Relaxed structures: I-42d CuBSe2(101) on Fd-3m Si(110)

3 cells of CuBSe2(101) on 4 of Si(110), with [13-1] along [1-1-1]; the film is strained by −1.2% and −2.9% in the plane and +1.8% along its normal. The learned potential PET-MAD placed the film on the substrate, for up to three pairs of terminations. DFT then relaxed up to 6 Å on each side of the interface, with the rest of the substrate held and the rest of the film rigid, and the same atoms of each slab alone.

The interface (24 B, 24 Cu, 8 H, 48 Se and 96 Si atoms), relaxed in r2SCAN+rVV10:
200
Lattice="7.6806 5.431 0 -7.6806 5.431 0 0 0 56" pbc="T T F"
H 0.008 2.223 7.204
H -5.749 4.58 7.204
H -1.909 4.58 7.204
H 1.932 4.58 7.204
H 5.772 4.58 7.204
H -3.832 7.654 7.204
H 0.008 7.654 7.204
H 3.848 7.654 7.204
Si 0.008 1.355 8.42
Si -5.753 5.451 8.419
Si -1.913 5.451 8.419
Si 1.927 5.451 8.419
Si 5.768 5.451 8.419
Si -3.832 6.786 8.42
Si 0.008 6.786 8.42
Si 3.849 6.786 8.42
Si -3.834 2.723 10.32
Si 0.006 2.723 10.32
Si 3.846 2.723 10.32
Si -5.754 4.077 10.318
Si -1.914 4.077 10.318
Si 1.927 4.077 10.318
Si 5.767 4.077 10.318
Si 0.006 8.154 10.32
Si 0.004 1.359 12.232
Si -5.758 5.435 12.234
Si -1.918 5.435 12.234
Si 1.922 5.435 12.234
Si 5.763 5.435 12.234
Si -3.836 6.79 12.232
Si 0.004 6.79 12.232
Si 3.844 6.79 12.232
Si -3.84 2.716 14.147
Si 0 2.716 14.147
Si 3.84 2.715 14.147
Si -5.76 4.073 14.147
Si -1.92 4.073 14.147
Si 1.92 4.073 14.147
Si 5.76 4.073 14.147
Si 0 8.146 14.147
Si 0 1.358 16.067
Si -5.76 5.431 16.067
Si -1.92 5.431 16.067
Si 1.92 5.431 16.067
Si 5.76 5.431 16.067
Si -3.84 6.789 16.067
Si 0 6.789 16.067
Si 3.84 6.789 16.067
Si -3.84 2.715 17.987
Si 0 2.716 17.987
Si 3.84 2.716 17.987
Si -5.76 4.073 17.987
Si -1.92 4.073 17.987
Si 1.92 4.073 17.987
Si 5.76 4.073 17.987
Si 0 8.146 17.987
Si 0 1.358 19.907
Si -5.76 5.431 19.907
Si -1.92 5.431 19.907
Si 1.92 5.431 19.907
Si 5.76 5.431 19.907
Si -3.84 6.789 19.907
Si 0 6.789 19.907
Si 3.84 6.789 19.907
Si -3.84 2.715 21.828
Si 0 2.716 21.828
Si 3.84 2.715 21.828
Si -5.76 4.073 21.828
Si -1.92 4.073 21.828
Si 1.92 4.073 21.828
Si 5.76 4.073 21.828
Si 0 8.146 21.828
Si 0 1.358 23.748
Si -5.76 5.431 23.748
Si -1.92 5.431 23.748
Si 1.92 5.431 23.748
Si 5.76 5.431 23.748
Si -3.84 6.789 23.748
Si 0 6.789 23.748
Si 3.84 6.789 23.748
Si 1.916 4.049 25.64
Si -0.005 8.166 25.62
Si -0.012 2.719 25.68
Si -5.756 4.076 25.679
Si -1.928 4.089 25.68
Si 5.765 4.082 25.686
Si -3.833 8.144 25.681
Si 3.841 8.142 25.668
Si 3.838 6.641 27.509
Si -0.008 6.824 27.523
Si 0.019 1.345 27.592
Si -5.77 5.43 27.608
Si 1.86 5.377 27.562
Si -1.955 5.456 27.616
Si -3.892 6.825 27.636
Si 5.816 5.397 27.654
Si -3.901 2.938 29.006
Si 0.078 8.143 29.427
Si 0.03 2.674 29.524
Si 3.81 2.931 29.479
Si -1.89 3.975 29.514
Si -5.745 4.184 29.602
Si 1.789 4.191 29.599
Si 5.744 4.205 29.672
Cu -1.172 6.087 30.044
Cu 1.106 6.186 30.613
Cu -3.607 3.553 31.182
Se -3.178 6.817 31.227
Se 0.102 1.32 31.43
Cu -1.109 8.155 31.392
Se 3.097 6.835 31.638
Cu 4.804 4.907 31.688
Cu -5.684 5.128 31.688
Se 2.938 3.512 32.851
Se 0.528 8.873 32.916
Se -2.011 3.652 32.955
B -0.811 1.957 33.201
B 1.887 7.281 33.312
B -3.549 7.377 33.263
Se 0.667 5.665 33.675
Se -4.548 5.618 33.833
Se 5.804 5.639 33.767
B 1.713 4.048 34.387
B -0.817 9.416 34.419
B -3.376 4.004 34.457
Se -2.137 7.838 34.732
Se 0.444 2.453 34.768
Se 3.073 7.847 34.867
Cu -0.746 6.106 35.527
Cu 4.373 6.042 35.578
Cu -5.972 6.098 35.624
Se -2.323 4.447 36.192
Se 2.765 4.417 36.166
Se 0.204 9.823 36.183
Cu -0.817 2.714 36.728
Cu -3.377 8.145 36.728
Cu 1.744 8.145 36.728
Se -4.68 6.381 37.571
Se 0.44 6.381 37.571
Se 5.56 6.381 37.571
B -3.395 4.812 37.925
B 1.725 4.812 37.925
B -0.835 10.243 37.925
Se 0.654 3.15 38.517
Se -1.906 8.581 38.517
Se 3.214 8.581 38.517
B 1.724 1.487 39.113
B -0.836 6.918 39.113
B 4.284 6.918 39.113
Se -7.241 5.35 39.469
Se -2.12 5.35 39.469
Se 3 5.35 39.469
Cu -0.809 3.585 40.309
Cu 4.312 3.585 40.309
Cu 1.752 9.016 40.309
Se -2.351 1.902 40.874
Se -4.911 7.333 40.874
Se 0.209 7.333 40.874
Cu -3.377 5.645 41.438
Cu 1.744 5.645 41.438
Cu 6.864 5.645 41.438
Se -4.68 3.88 42.282
Se 0.44 3.88 42.282
Se -2.12 9.311 42.282
B 1.725 2.312 42.636
B -0.835 7.743 42.636
B 4.285 7.743 42.636
Se 0.654 0.65 43.228
Se -1.906 6.081 43.228
Se 3.214 6.081 43.228
B -5.954 4.404 43.816
B -0.833 4.404 43.816
B 4.287 4.404 43.816
Se -2.119 2.843 44.177
Se 3.001 2.843 44.177
Se 0.441 8.274 44.177
Cu -0.843 1.055 45.014
Cu -3.404 6.486 45.014
Cu 1.717 6.486 45.014
Se -4.925 4.78 45.576
Se 0.195 4.78 45.576
Se 5.316 4.78 45.576
Cu -3.305 3.184 46.181
Cu 1.815 3.184 46.181
Cu -0.745 8.615 46.181
Se 0.502 1.383 46.922
Se -2.059 6.814 46.922
Se 3.062 6.814 46.922
B -5.972 5.128 47.35
B -0.852 5.128 47.35
B 4.268 5.128 47.35
B -1.129 1.757 47.929
B -3.689 7.188 47.929
B 1.431 7.188 47.929
Se -1.948 3.554 48.101
Se 3.173 3.554 48.101
Se 0.613 8.985 48.101
Se -4.662 5.717 48.807
Se 0.458 5.717 48.807
Se 5.579 5.717 48.807

The strained slab of I-42d CuBSe2(101) alone (24 B, 24 Cu and 48 Se atoms), relaxed in r2SCAN+rVV10:
96
Lattice="7.6806 5.431 0 -7.6806 5.431 0 0 0 30.72" pbc="T T F"
Se -0.233 1.405 6.587
Se -2.793 6.836 6.588
Se 2.328 6.836 6.588
Cu -3.504 2.581 6.833
Cu 1.616 2.581 6.833
Cu -0.944 8.012 6.833
Cu -6.171 5.574 7.578
Cu -1.051 5.574 7.578
Cu 4.07 5.574 7.578
Se -2.049 3.523 8.233
Se 3.071 3.523 8.233
Se 0.511 8.955 8.233
B -0.776 1.893 8.525
B -3.336 7.324 8.525
B 1.784 7.324 8.525
Se -4.46 5.685 9.16
Se 0.66 5.685 9.16
Se 5.781 5.685 9.16
B -3.4 4.007 9.752
B 1.721 4.007 9.752
B -0.84 9.438 9.752
Se 0.458 2.431 10.1
Se -2.102 7.862 10.1
Se 3.018 7.862 10.1
Cu -5.93 6.09 10.944
Cu -0.81 6.091 10.944
Cu 4.31 6.091 10.944
Se -2.342 4.402 11.506
Se 2.778 4.402 11.506
Se 0.218 9.833 11.506
Cu -0.81 2.7 12.062
Cu -3.37 8.131 12.062
Cu 1.751 8.131 12.062
Se -4.673 6.366 12.905
Se 0.447 6.366 12.905
Se 5.567 6.366 12.905
B -3.388 4.798 13.26
B 1.732 4.798 13.26
B -0.828 10.229 13.26
Se 0.661 3.136 13.852
Se -1.899 8.567 13.852
Se 3.221 8.567 13.852
B 1.731 1.472 14.447
B -0.829 6.903 14.447
B 4.291 6.903 14.447
Se -7.234 5.335 14.804
Se -2.113 5.335 14.804
Se 3.007 5.335 14.804
Cu -0.801 3.57 15.644
Cu 4.319 3.57 15.644
Cu 1.759 9.001 15.644
Se -2.344 1.887 16.209
Se -4.904 7.318 16.209
Se 0.216 7.318 16.209
Cu -3.37 5.63 16.773
Cu 1.751 5.63 16.773
Cu 6.871 5.63 16.773
Se -4.673 3.866 17.616
Se 0.447 3.866 17.616
Se -2.113 9.297 17.616
B 1.732 2.298 17.971
B -0.828 7.729 17.971
B 4.292 7.729 17.971
Se 0.661 0.635 18.562
Se -1.899 6.066 18.562
Se 3.221 6.066 18.562
B -5.947 4.389 19.15
B -0.826 4.389 19.15
B 4.294 4.389 19.15
Se -2.112 2.829 19.511
Se 3.008 2.829 19.511
Se 0.448 8.26 19.511
Cu -0.836 1.04 20.349
Cu -3.397 6.471 20.349
Cu 1.724 6.471 20.349
Se -4.918 4.765 20.911
Se 0.202 4.765 20.911
Se 5.323 4.765 20.911
Cu -3.298 3.169 21.515
Cu 1.822 3.169 21.515
Cu -0.738 8.6 21.515
Se 0.509 1.369 22.257
Se -2.052 6.8 22.257
Se 3.069 6.799 22.257
B -5.965 5.113 22.685
B -0.845 5.113 22.685
B 4.275 5.113 22.685
B -1.122 1.743 23.264
B -3.682 7.174 23.264
B 1.438 7.174 23.264
Se -1.941 3.539 23.435
Se 3.18 3.539 23.435
Se 0.62 8.97 23.435
Se -4.655 5.702 24.142
Se 0.465 5.702 24.142
Se 5.586 5.702 24.142

The interface (24 B, 24 Cu, 8 H, 48 Se and 96 Si atoms), relaxed in r2SCAN+rVV10:
200
Lattice="7.6806 5.431 0 -7.6806 5.431 0 0 0 56" pbc="T T F"
H 0.008 2.223 7.26
H -5.749 4.58 7.26
H -1.909 4.58 7.26
H 1.932 4.58 7.26
H 5.772 4.58 7.26
H -3.832 7.654 7.26
H 0.008 7.654 7.26
H 3.848 7.654 7.26
Si 0.008 1.355 8.476
Si -5.753 5.451 8.476
Si -1.913 5.451 8.476
Si 1.927 5.451 8.476
Si 5.768 5.451 8.476
Si -3.832 6.786 8.476
Si 0.008 6.786 8.476
Si 3.849 6.786 8.476
Si -3.834 2.723 10.376
Si 0.006 2.723 10.376
Si 3.846 2.723 10.376
Si -5.754 4.077 10.375
Si -1.914 4.077 10.375
Si 1.927 4.077 10.375
Si 5.767 4.077 10.375
Si 0.006 8.154 10.376
Si 0.004 1.359 12.289
Si -5.758 5.435 12.29
Si -1.918 5.435 12.29
Si 1.922 5.435 12.29
Si 5.763 5.435 12.29
Si -3.836 6.79 12.289
Si 0.004 6.79 12.289
Si 3.844 6.79 12.289
Si -3.84 2.716 14.203
Si 0 2.716 14.203
Si 3.84 2.715 14.203
Si -5.76 4.073 14.203
Si -1.92 4.073 14.203
Si 1.92 4.073 14.203
Si 5.76 4.073 14.203
Si 0 8.146 14.203
Si 0 1.358 16.123
Si -5.76 5.431 16.123
Si -1.92 5.431 16.123
Si 1.92 5.431 16.123
Si 5.76 5.431 16.123
Si -3.84 6.789 16.123
Si 0 6.789 16.123
Si 3.84 6.789 16.123
Si -3.84 2.715 18.043
Si 0 2.716 18.043
Si 3.84 2.716 18.043
Si -5.76 4.073 18.043
Si -1.92 4.073 18.043
Si 1.92 4.073 18.043
Si 5.76 4.073 18.043
Si 0 8.146 18.043
Si 0 1.358 19.963
Si -5.76 5.431 19.963
Si -1.92 5.431 19.963
Si 1.92 5.431 19.963
Si 5.76 5.431 19.963
Si -3.84 6.789 19.963
Si 0 6.789 19.963
Si 3.84 6.789 19.963
Si -3.84 2.715 21.884
Si 0 2.716 21.884
Si 3.84 2.715 21.884
Si -5.76 4.073 21.884
Si -1.92 4.073 21.884
Si 1.92 4.073 21.884
Si 5.76 4.073 21.884
Si 0 8.146 21.884
Si 0 1.358 23.804
Si -5.76 5.431 23.804
Si -1.92 5.431 23.804
Si 1.92 5.431 23.804
Si 5.76 5.431 23.804
Si -3.84 6.789 23.804
Si 0 6.789 23.804
Si 3.84 6.789 23.804
Si -1.911 9.461 25.65
Si -0.004 2.729 25.723
Si 3.837 2.723 25.691
Si -3.857 2.777 25.698
Si 1.895 4.082 25.743
Si 1.875 9.493 25.702
Si -1.897 4.106 25.789
Si -0.015 8.089 25.804
Si 5.722 5.529 27.417
Si -5.709 5.519 27.528
Si 3.723 6.681 27.473
Si -0.009 1.337 27.627
Si -3.77 6.814 27.58
Si 1.816 5.389 27.711
Si -1.91 5.401 27.795
Si -0.03 6.86 27.876
Si 5.563 4.083 29.142
Si 3.801 8.079 29.281
Si -5.666 4.144 29.382
Si 0.059 2.717 29.515
Si 2.091 3.887 29.489
Si -3.751 7.962 29.567
Si -1.98 3.921 29.726
Si -0.057 8.525 29.689
Se -4.559 5.418 31.147
Se 5.95 5.345 31.168
Se 0.397 5.71 31.268
B 1.76 4.278 31.438
B -2.977 4.062 31.537
B -0.662 8.986 31.619
Se 3.586 7.639 31.79
Se 0.75 2.223 31.916
Se -1.952 7.547 32.233
B -5.949 5.868 32.635
B 4.478 5.905 32.564
B -0.78 6.044 32.861
Se 3.076 4.504 32.974
Se 0.595 9.668 33.11
Se -1.988 4.439 33.231
Cu 2.055 7.952 33.697
Cu -0.645 2.591 33.774
Cu -3.41 8.139 33.93
Se -4.888 6.4 34.384
Se 5.459 6.367 34.373
Se 0.354 6.42 34.517
Cu 1.858 4.681 34.989
Cu -0.725 10.095 34.991
Cu -3.387 4.723 35.056
Se 0.529 2.909 35.81
Se -2.048 8.349 35.842
Se 3.102 8.31 35.804
B 1.798 1.343 36.184
B -0.737 6.788 36.208
B 4.4 6.76 36.17
Se -6.934 5.106 36.776
Se -1.813 5.106 36.776
Se 3.307 5.106 36.776
B -0.743 3.442 37.372
B 4.377 3.442 37.372
B 1.817 8.873 37.372
Se -2.027 1.874 37.728
Se -4.587 7.305 37.728
Se 0.533 7.305 37.728
Cu -3.276 5.541 38.568
Cu 1.845 5.541 38.568
Cu 6.965 5.541 38.568
Se -4.818 3.857 39.133
Se 0.302 3.857 39.133
Se 5.423 3.857 39.133
Cu 1.837 2.17 39.697
Cu -0.723 7.601 39.697
Cu 4.397 7.601 39.697
Se 0.533 0.405 40.541
Se -2.027 5.836 40.541
Se 3.093 5.836 40.541
B -5.862 4.268 40.895
B -0.742 4.268 40.895
B 4.378 4.268 40.895
Se -1.813 2.605 41.487
Se 3.307 2.606 41.487
Se 0.747 8.037 41.487
B -0.743 0.942 42.082
B -3.303 6.373 42.082
B 1.817 6.373 42.082
Se -4.587 4.805 42.439
Se 0.533 4.805 42.439
Se 5.653 4.805 42.439
Cu -3.276 3.04 43.279
Cu 1.845 3.04 43.279
Cu -0.715 8.471 43.279
Se 0.304 1.34 43.839
Se -2.256 6.771 43.839
Se 2.864 6.771 43.839
Cu -5.86 5.066 44.382
Cu -0.74 5.066 44.382
Cu 4.38 5.066 44.382
Se -2.019 3.301 45.255
Se 3.102 3.301 45.255
Se 0.542 8.732 45.255
B -0.751 1.725 45.594
B -3.311 7.156 45.594
B 1.809 7.156 45.594
Se -4.384 5.476 46.166
Se 0.736 5.476 46.166
Se 5.856 5.476 46.166
B -3.268 3.845 46.829
B 1.852 3.845 46.829
B -0.708 9.276 46.829
Se 0.589 2.201 47.121
Se -1.971 7.632 47.121
Se 3.149 7.632 47.121
Cu -6.1 5.586 47.752
Cu -0.979 5.586 47.752
Cu 4.141 5.586 47.752
Cu -0.858 3.17 48.508
Cu 4.263 3.17 48.508
Cu 1.702 8.601 48.508
Se -2.71 4.344 48.761
Se 2.41 4.344 48.761
Se -0.15 9.775 48.761

The strained slab of I-42d CuBSe2(101) alone (24 B, 24 Cu and 48 Se atoms), relaxed in r2SCAN+rVV10:
96
Lattice="7.6806 5.431 0 -7.6806 5.431 0 0 0 30.72" pbc="T T F"
Se -4.591 5.444 6.591
Se 0.529 5.446 6.591
Se 5.65 5.444 6.591
Se 0.708 2.191 7.282
Se -1.854 7.621 7.281
Se 3.267 7.621 7.281
B -3.609 3.991 7.493
B 1.511 3.993 7.493
B -1.049 9.422 7.493
B -5.887 6.053 8.045
B -0.766 6.054 8.045
B 4.354 6.054 8.045
Se -1.97 4.375 8.475
Se 3.15 4.375 8.475
Se 0.59 9.806 8.475
Cu -0.659 2.581 9.19
Cu -3.219 8.012 9.19
Cu 1.901 8.012 9.19
Se -4.842 6.408 9.81
Se 0.278 6.408 9.811
Se 5.399 6.408 9.811
Cu -3.322 4.696 10.36
Cu 1.798 4.696 10.361
Cu -0.762 10.127 10.361
Se 0.52 2.907 11.208
Se -2.04 8.338 11.208
Se 3.081 8.338 11.208
B 1.811 1.35 11.569
B -0.749 6.781 11.569
B 4.371 6.781 11.569
Se -6.95 5.107 12.154
Se -1.829 5.107 12.154
Se 3.291 5.107 12.154
B -0.759 3.444 12.749
B 4.361 3.444 12.749
B 1.801 8.875 12.749
Se -2.043 1.876 13.106
Se -4.604 7.307 13.106
Se 0.517 7.307 13.106
Cu -3.292 5.542 13.946
Cu 1.829 5.542 13.946
Cu 6.949 5.542 13.946
Se -4.834 3.859 14.511
Se 0.286 3.859 14.511
Se 5.407 3.859 14.511
Cu 1.821 2.171 15.075
Cu -0.74 7.602 15.075
Cu 4.381 7.602 15.075
Se 0.517 0.406 15.918
Se -2.043 5.837 15.918
Se 3.077 5.837 15.918
B -5.879 4.269 16.273
B -0.758 4.269 16.273
B 4.362 4.269 16.273
Se -1.829 2.607 16.864
Se 3.291 2.607 16.864
Se 0.731 8.038 16.864
B -0.759 0.943 17.46
B -3.319 6.374 17.46
B 1.801 6.374 17.46
Se -4.604 4.806 17.817
Se 0.517 4.806 17.817
Se 5.637 4.806 17.817
Cu -3.292 3.041 18.657
Cu 1.829 3.041 18.657
Cu -0.732 8.472 18.657
Se 0.288 1.342 19.216
Se -2.272 6.773 19.216
Se 2.848 6.773 19.216
Cu -5.877 5.067 19.76
Cu -0.756 5.067 19.76
Cu 4.364 5.067 19.76
Se -2.035 3.302 20.633
Se 3.086 3.302 20.633
Se 0.525 8.733 20.633
B -0.767 1.726 20.972
B -3.327 7.157 20.972
B 1.793 7.157 20.972
Se -4.4 5.477 21.544
Se 0.72 5.477 21.544
Se 5.84 5.477 21.544
B -3.285 3.847 22.207
B 1.836 3.847 22.207
B -0.724 9.278 22.207
Se 0.573 2.202 22.498
Se -1.988 7.633 22.498
Se 3.133 7.633 22.498
Cu -6.116 5.587 23.13
Cu -0.995 5.587 23.13
Cu 4.125 5.587 23.13
Cu -0.874 3.171 23.886
Cu 4.246 3.171 23.886
Cu 1.686 8.602 23.886
Se -2.726 4.345 24.139
Se 2.394 4.345 24.139
Se -0.166 9.776 24.139
